Relaxed surfaces of ZrHfSi2 (Amm2)

Miller indices refer to the conventional cell with roughly a = 3.7 Å, b = 3.7 Å, c = 9.9 Å. A slab's termination, or an adsorbate's site, needn't be the most stable one. Unless it was free, the lattice is the bulk crystal's, which may come from another functional.

A (111) slab (6 Hf, 12 Si and 6 Zr atoms), relaxed in r2SCAN with the first 8 atoms held:
24
Lattice="5.2767 0 0 1.3198 5.1183 0 0 0 28.6411" pbc="T T F"
Si 4.679 0.17 12.606
Zr 0.686 2.568 12.778
Hf 3.275 4.63 13.312
Si 3.232 1.912 13.482
Si 4.679 2.907 15.159
Zr 4.643 0.187 15.331
Hf 1.955 2.249 15.865
Si 3.232 4.649 16.035
Si 2.074 4.895 7.402
Zr 1.976 2.247 7.762
Si 4.563 1.574 8.138
Hf 4.614 4.293 8.289
Si 0.679 2.541 10.056
Zr 1.991 4.949 10.213
Hf 3.271 1.899 10.737
Si 4.535 4.3 10.946
Si 3.373 0.514 17.708
Zr 4.642 2.917 17.902
Hf 1.968 4.992 18.436
Si 1.959 2.281 18.568
Zr 3.276 0.527 20.391
Si 3.325 3.24 20.532
Hf 5.923 2.57 20.814
Si 1.857 5.044 21.236

A (110) slab (8 Hf, 16 Si and 8 Zr atoms), relaxed in r2SCAN:
32
Lattice="5.2857 0 0 0 9.8714 0 0 0 24.2499" pbc="T T F"
Si 2.615 5.746 7.403
Si 5.257 9.096 7.411
Zr 2.669 8.421 7.617
Hf 0.029 6.416 7.679
Si 3.998 4.105 8.547
Si 1.35 0.825 8.596
Zr 1.353 3.569 8.832
Hf 3.997 1.365 8.877
Hf 2.646 6.367 10.149
Si 5.267 5.677 10.195
Zr 0.006 8.428 10.166
Si 2.628 9.118 10.181
Hf 1.334 1.433 11.418
Zr 3.981 3.486 11.416
Si 3.981 0.77 11.474
Si 1.344 4.149 11.454
Si 2.653 5.705 12.776
Hf 0.014 6.369 12.832
Zr 2.653 8.422 12.834
Si 0.004 9.085 12.796
Si 1.367 0.741 14.055
Hf 3.988 1.431 14.101
Zr 1.342 3.493 14.083
Si 4.007 4.183 14.068
Hf 2.637 6.3 15.372
Zr 5.281 8.504 15.418
Si 5.284 5.761 15.654
Si 2.636 9.041 15.703
Hf 1.319 1.48 16.571
Zr 3.965 3.485 16.633
Si 4.019 0.81 16.847
Si 1.377 4.16 16.839

A (001) slab (3 Hf, 6 Si and 3 Zr atoms), relaxed in r2SCAN with the first 4 atoms held:
12
Lattice="3.7321 0 0 0 3.743 0 0 0 28.2604" pbc="T T F"
Si 1.866 0 12.436
Zr 0 1.871 13.103
Hf 1.866 0 15.165
Si 0 1.871 15.825
Si 0 0 7.549
Zr 1.866 1.871 8.084
Hf 0 0 10.256
Si 1.866 1.871 10.84
Si 0 0 17.421
Zr 1.866 1.871 18.018
Hf 0 0 20.178
Si 1.866 1.871 20.75

A (100) slab (4 Hf, 8 Si and 4 Zr atoms), relaxed in r2SCAN with the first 8 atoms held:
16
Lattice="3.7321 0 0 1.866 4.9357 0 0 0 28.1005" pbc="T T F"
Si 3.732 0.772 11.243
Hf 3.732 3.501 11.243
Zr 1.866 1.439 13.114
Si 1.866 4.16 13.114
Si 3.732 0.772 14.986
Hf 3.732 3.501 14.986
Zr 1.866 1.439 16.857
Si 1.866 4.16 16.857
Si 3.732 0.613 7.397
Hf 3.732 3.496 7.68
Zr 1.866 1.428 9.33
Si 1.866 4.171 9.392
Si 3.732 0.763 18.727
Hf 3.732 3.504 18.763
Zr 1.866 1.412 20.477
Si 1.866 4.264 20.674
